Relaxed structures: amorphous Co60B24P16

A learned potential made each cell by melting and quenching, and DFT then relaxed it at 0 K.

A cell of the glass, with its volume free (24 B, 60 Co and 16 P atoms), relaxed in r2SCAN:
100
Lattice="9.8512 0 0 0 9.8512 0 0 0 9.8512" pbc="T T T"
Co 7.211 0.937 0.216
Co 3.32 3.854 0.171
Co 8.662 3.116 0.323
Co 8.422 6.781 0.375
Co 1.477 2.206 0.501
Co 6.089 3.732 0.574
B 1.868 8.724 0.707
P 8.615 9.044 0.696
B 0.952 0.361 0.947
B 1.833 5.158 0.927
B 3.566 5.645 1.168
Co 3.606 7.747 1.152
Co 1.221 7.087 1.41
Co 2.966 0.424 1.548
Co 5.166 1.653 1.469
Co 6.599 8.52 1.485
P 7.556 5.037 1.573
B 3.186 2.496 1.704
Co 5.671 6.155 1.73
B 4.711 9.298 1.736
B 7.186 2.319 1.755
Co 9.759 5.15 1.759
Co 9.071 1.077 2.017
P 0.275 3.097 2.091
B 6.995 0.597 2.18
Co 4.274 4.134 2.391
Co 8.893 7.85 2.543
B 6.096 3.533 2.704
B 3.888 6.453 2.716
Co 1.137 9.126 2.655
Co 8.214 3.548 3.031
Co 2.195 5.468 2.964
B 5.455 0.238 3.096
Co 1.487 1.684 3.093
B 0.641 6.81 3.293
P 7.004 7.151 3.398
Co 4.9 8.085 3.37
Co 3.961 1.802 3.461
B 2.796 3.421 3.571
Co 6.478 1.873 3.677
P 2.871 0.016 3.865
Co 7.186 9.268 3.883
P 9.313 9.564 3.868
Co 6.46 5.11 3.955
Co 0.813 3.843 4.105
Co 8.865 5.862 4.115
Co 2.515 7.725 4.106
Co 4.023 5.868 4.588
Co 9.15 1.795 4.714
Co 4.622 3.575 4.878
Co 5.036 0.26 5.035
B 2.542 4.515 4.965
Co 1.188 0.02 5.18
Co 1.266 6.141 5.255
Co 2.362 2.268 5.37
P 9.031 3.977 5.449
Co 6.044 7.231 5.531
P 7.066 0.875 5.578
B 5.616 5.227 5.743
P 4.114 8.248 5.721
Co 7.045 3.114 5.786
P 9.073 7.139 5.858
Co 8.748 9.315 5.993
Co 7.621 5.448 6.292
P 4.396 2.08 6.419
Co 1.272 3.996 6.619
B 2.07 0.562 6.887
Co 0.338 1.561 6.912
Co 3.967 6.317 6.935
Co 2.184 8.124 6.923
B 1.97 5.923 7.109
Co 3.953 0.12 7.298
Co 5.303 4.167 7.339
B 0.624 9.381 7.271
B 6.019 6.166 7.356
Co 7.749 1.243 7.556
Co 8.908 3.743 7.689
Co 0.098 6.137 7.658
Co 7.83 7.523 7.683
P 3.188 4.468 7.935
Co 5.387 8.016 7.923
B 8.847 9.365 7.945
Co 2.576 2.324 7.995
P 6.191 0.064 8.247
P 6.941 3.097 8.396
Co 5.09 1.967 8.601
B 0.451 2.533 8.595
Co 7.154 5.226 8.749
P 3.404 8.174 8.77
Co 2.071 0.094 8.943
Co 1.022 4.314 9.127
Co 2.403 6.329 9.113
Co 0.286 8.244 9.065
B 9.049 5.089 9.239
Co 9.517 0.834 9.311
Co 4.8 5.77 9.26
P 6.397 7.183 9.61
B 0.45 6.202 9.732
Co 4.629 9.694 9.701
B 3.476 1.687 9.801

A cell of the glass, with its volume free (24 B, 60 Co and 16 P atoms), relaxed in r2SCAN:
100
Lattice="9.8525 0 0 0 9.8525 0 0 0 9.8525" pbc="T T T"
B 8.276 1.975 0.125
Co 8.37 3.915 0.073
P 7.038 7.836 0.293
Co 5.285 9.087 0.325
Co 0.094 1.11 0.571
Co 7.7 0.085 0.722
B 2.155 5.056 0.702
B 4.026 5.694 0.807
Co 6.946 5.783 0.984
Co 0.337 5.893 1.117
B 4.231 0.589 1.277
Co 4.558 2.536 1.297
Co 9.238 8.101 1.334
Co 2.327 1.41 1.425
P 6.601 3.34 1.361
B 3.296 4.032 1.547
B 1.446 7.654 1.522
Co 3.244 8.728 1.633
Co 5.007 7.178 1.875
Co 1.26 3.629 2.03
Co 8.413 2.155 2.234
B 8.467 6.343 2.324
Co 5.106 4.85 2.435
Co 2.787 5.971 2.415
B 0.478 1.684 2.504
Co 7.15 8.002 2.462
Co 0.936 9.482 2.461
P 7.376 0.402 2.88
Co 5.245 9.645 2.915
Co 7.787 4.433 2.958
B 6.64 6.101 2.997
P 3.936 1.43 3.097
B 2.281 7.981 3.167
P 0.041 5.066 3.256
Co 6.074 2.343 3.359
Co 0.516 7.146 3.355
Co 3.411 3.484 3.51
B 4.002 8.144 3.483
B 8.887 8.498 3.464
Co 1.903 1.442 3.858
Co 9.265 0.613 4.116
B 3.901 5.399 4.057
B 7.964 2.7 4.219
Co 0.081 3.154 4.239
Co 8.055 6.586 4.343
Co 5.424 6.98 4.306
B 5.785 0.868 4.727
Co 7.081 9.062 4.725
Co 2.945 6.98 4.796
Co 1.654 9.046 4.799
Co 5.559 4.385 4.863
B 2.201 2.828 5.127
Co 4.419 9.327 5.243
B 6.625 2.519 5.344
Co 7.885 4.483 5.367
Co 9.453 8.153 5.434
Co 0.387 5.619 5.497
Co 2.79 4.617 5.58
Co 4.587 2.332 5.703
B 4.458 5.904 5.745
P 2.863 0.864 5.78
P 8.516 0.154 6.155
Co 0.7 1.084 6.251
Co 8.501 2.369 6.254
P 0.7 3.547 6.38
P 5.494 7.919 6.37
P 1.586 7.343 6.54
Co 6.423 0.859 6.644
Co 6.36 6.024 6.706
P 8.538 6.547 6.67
Co 2.588 2.496 7.214
Co 6.527 3.493 7.219
Co 7.438 8.388 7.198
Co 4.272 4.602 7.312
Co 3.646 7.034 7.283
Co 2.393 9.349 7.329
Co 8.976 4.618 7.615
Co 1.769 5.277 7.713
Co 0.133 8.497 7.771
P 4.649 2.559 8.022
B 0.706 0.503 8.314
Co 8.478 0.714 8.298
B 8.063 2.72 8.276
Co 0.317 2.563 8.394
P 6.492 9.717 8.627
P 6.877 5.218 8.655
B 3.496 5.435 8.884
P 3.646 8.56 8.932
Co 8.522 6.776 8.984
Co 3.73 1.011 9.243
B 1.814 1.508 9.278
Co 6.37 1.932 9.252
Co 5.106 6.702 9.292
P 0.553 4.51 9.371
Co 2.651 3.392 9.525
B 9.427 9.216 9.523
Co 5.128 4.27 9.632
B 0.502 7.549 9.592
Co 2.477 6.902 9.788
Co 1.637 9.231 9.751

A cell of the glass, with its volume free (24 B, 60 Co and 16 P atoms), relaxed in r2SCAN:
100
Lattice="9.8406 0 0 0 9.8406 0 0 0 9.8406" pbc="T T T"
B 6.554 6.858 0.076
Co 4.253 1.677 0.195
B 5.716 0.278 0.282
Co 7.545 1.182 0.32
P 3.953 3.975 0.417
Co 6.046 3.377 0.901
B 6.282 5.327 0.94
P 3.005 7.197 1.074
Co 4.027 9.237 1.124
Co 0.502 1.22 1.259
B 9.484 8.133 1.325
B 2.686 1.01 1.378
Co 0.868 6.56 1.427
Co 7.388 8.643 1.382
Co 8.373 4.744 1.476
Co 1.586 8.926 1.536
B 8.841 2.577 1.646
B 7.336 6.589 1.74
Co 5.2 7.019 1.695
Co 0.976 3.743 1.942
Co 5.658 1.116 2.043
B 8.207 0.86 2.173
Co 3.571 2.841 2.233
Co 2.979 5.345 2.347
Co 7.357 2.598 2.929
B 5.478 3.138 2.903
P 5.271 8.994 2.916
Co 9.403 9.302 2.928
B 1.866 2.019 2.964
Co 6.392 4.994 2.955
Co 8.956 6.921 3.019
B 1.253 0.336 3.144
B 9.072 3.77 3.081
Co 3.322 0.479 3.242
B 1.335 6.53 3.288
Co 3.118 7.774 3.264
Co 9.693 1.886 3.446
B 2.278 3.833 3.595
Co 7.167 0.026 3.726
P 4.661 6.18 3.657
Co 6.619 7.372 3.829
Co 0.456 5.016 4.185
B 3.239 2.309 4.31
Co 4.369 4.051 4.333
P 8.103 5.42 4.321
Co 5.3 1.653 4.366
B 6.333 3.444 4.658
Co 2.731 5.806 4.693
B 7.356 1.68 4.776
Co 0.886 7.71 4.799
P 8.513 8.365 4.781
Co 1.705 1.215 4.934
Co 8.418 3.353 4.969
P 2.596 9.1 5.048
Co 4.899 8.924 5.062
Co 9.023 0.641 5.409
Co 2.056 3.575 5.577
B 6.525 7.779 5.728
Co 5.071 6.4 5.77
P 0.207 2.512 6.086
B 5.24 0.723 6.202
B 5.31 4.022 6.167
Co 7.107 5.023 6.203
P 1.236 5.582 6.218
Co 4.049 2.347 6.272
Co 7 9.607 6.346
Co 6.574 2.404 6.429
Co 2.634 7.331 6.575
Co 3.54 4.875 6.897
Co 3.5 9.711 7.017
Co 9.08 8.306 7.055
P 4.645 7.92 7.335
Co 1.783 1.691 7.369
Co 8.651 3.716 7.352
B 5.539 5.27 7.483
P 8.572 6.009 7.563
Co 6.713 7.116 7.586
Co 8.485 1.197 7.765
B 2.953 3.183 7.813
P 1.261 8.699 7.84
Co 1.193 4.107 7.909
Co 0.738 6.553 8.114
Co 5.715 0.912 8.207
B 3.667 1.536 8.18
B 2.803 6.077 8.153
Co 5.019 3.431 8.311
P 7.497 9.152 8.541
P 7.094 2.734 8.659
P 0.394 1.408 8.949
Co 7.067 4.959 8.946
Co 3.079 7.874 8.909
Co 4.749 5.828 9.249
Co 2.231 0.276 9.297
Co 5.533 8.396 9.271
Co 9.497 9.226 9.458
Co 9.156 3.114 9.606
Co 2.1 2.748 9.744
P 0.202 5.063 9.782
Co 2.34 5.33 9.828
Co 8.6 6.831 9.792

A cell of the glass, with its volume free (24 B, 60 Co and 16 P atoms), relaxed in r2SCAN:
100
Lattice="9.8319 0 0 0 9.8319 0 0 0 9.8319" pbc="T T T"
B 5.669 5.362 0.001
B 5.788 3.653 0.2
Co 8.076 8.774 0.227
Co 0.815 4.153 0.26
B 6.293 8.052 0.253
Co 4.697 1.86 0.375
Co 0.675 8.662 0.35
B 9.313 7.091 0.471
Co 7.428 6.395 0.705
Co 4.497 8.429 0.81
Co 2.625 0.259 1.032
Co 8.99 1.153 1.021
Co 8.328 3.454 1.041
Co 6.524 0.5 1.105
Co 3.599 4.131 1.103
B 5.481 6.678 1.201
B 6.506 2.536 1.313
B 3.276 2.131 1.768
P 3.392 6.636 1.816
Co 6.09 4.601 1.927
Co 1.32 2.39 1.986
Co 9.473 5.549 1.951
P 4.547 0.334 2.075
P 1.671 4.74 2.17
Co 6.659 8.277 2.315
B 8.126 9.694 2.327
Co 9.19 7.99 2.362
P 1.377 8.87 2.385
Co 5.03 2.436 2.768
Co 7.522 1.793 2.937
B 9.43 2.28 2.901
P 8.224 4.022 3.149
Co 3.399 8.544 3.12
Co 5.019 6.655 3.181
Co 1.629 6.798 3.208
Co 0.141 0.411 3.413
Co 7.411 6.087 3.357
Co 2.924 3.573 3.554
Co 2.999 1.108 3.657
P 4.791 4.63 3.672
Co 0.477 3.956 3.852
Co 5.425 0.099 4.038
P 9.429 6.547 3.994
B 1.196 2.124 4.075
Co 6.501 3.585 4.43
Co 7.936 9.453 4.42
P 6.341 7.861 4.482
B 4.758 2.138 4.736
Co 8.988 2.087 4.941
Co 3.354 5.871 4.928
B 2.446 7.598 4.867
B 2.69 9.309 4.976
P 6.825 1.384 5.059
B 2.863 2.398 5.201
Co 0.602 8.326 5.198
B 2.184 4.202 5.369
Co 8.425 4.653 5.447
Co 4.334 8.091 5.401
Co 0.895 5.784 5.498
Co 5.945 5.914 5.581
Co 8.144 7.177 5.598
B 9.524 0.261 5.655
Co 1.53 0.942 5.701
Co 4.294 3.89 5.77
Co 4.03 0.707 5.969
Co 0.629 3.286 6.31
Co 6.416 8.977 6.427
B 8.601 8.842 6.508
Co 6.009 2.531 6.621
Co 8.033 0.943 7.019
P 8.061 3.199 7.122
P 7.541 5.811 7.113
P 4.4 5.9 7.125
P 0.766 7.128 7.141
Co 2.864 2.572 7.164
B 4.551 8.915 7.249
Co 2.409 5.027 7.255
Co 2.936 7.567 7.364
Co 0.464 9.47 7.566
B 1.24 1.597 7.689
Co 9.59 4.929 7.766
P 4.686 1.73 8.07
B 7.797 9.046 8.055
Co 3.095 0.202 8.229
B 1.346 3.542 8.217
Co 8.769 7.282 8.245
Co 6.079 6.893 8.354
Co 4.497 4.028 8.487
Co 9.419 2.473 8.686
Co 5.89 9.613 8.707
Co 7.312 4.602 8.858
Co 6.818 2.23 8.971
B 7.983 0.678 9.089
B 2.596 4.535 9.202
Co 1.234 6.403 9.178
P 2.661 8.197 9.434
P 0.847 0.827 9.527
Co 3.805 6.242 9.514
Co 2.385 2.346 9.557
B 9.068 5.352 9.732
